Relaxed point defects in Hf9Mo4P (P63/mmc)

Each is one defect in a periodic cell, named by the atoms that it adds and removes. Nearby atoms may have rearranged, and its site needn't be the most stable one. Unless it was free, the lattice is the bulk crystal's, which may come from another functional.

One interstitial He atom (HeHf18Mo8P2), relaxed in r2SCAN with the lattice free:
29
Lattice="-0.005 0.0038 -8.5821 -4.3172 -7.4783 0.0006 -4.3495 7.497 -0.0058" pbc="T T T"
Mo -8.639 0.001 -8.528
Hf -4.293 -4.528 -8.138
Hf -6.048 -1.495 -8.145
Hf -2.543 -1.5 -8.138
He -5.23 3.019 -8.12
P -4.3 -2.504 -6.39
Hf -4.284 0.538 -6.36
Mo -7.201 0.82 -6.405
Mo -1.399 0.805 -6.383
Hf -2.611 3.437 -6.36
Mo -4.313 5.823 -6.405
Hf -6.031 3.479 -6.289
Hf -6.057 -1.49 -4.667
Hf -4.299 -4.536 -4.642
Hf -2.54 -1.492 -4.642
Mo -8.63 -0.005 -4.274
Hf -6.068 1.47 -3.841
Hf -2.536 1.461 -3.816
Hf -4.308 4.516 -3.842
Hf -2.674 -3.444 -2.15
Mo -4.293 -5.859 -2.112
Hf -5.936 -3.453 -2.105
Mo -7.194 -0.833 -2.131
Mo -1.392 -0.834 -2.112
Hf -4.297 -0.615 -2.104
P -4.297 2.479 -2.078
Hf -4.286 4.622 -0.451
Hf -6.148 1.398 -0.45
Hf -2.512 1.447 -0.352
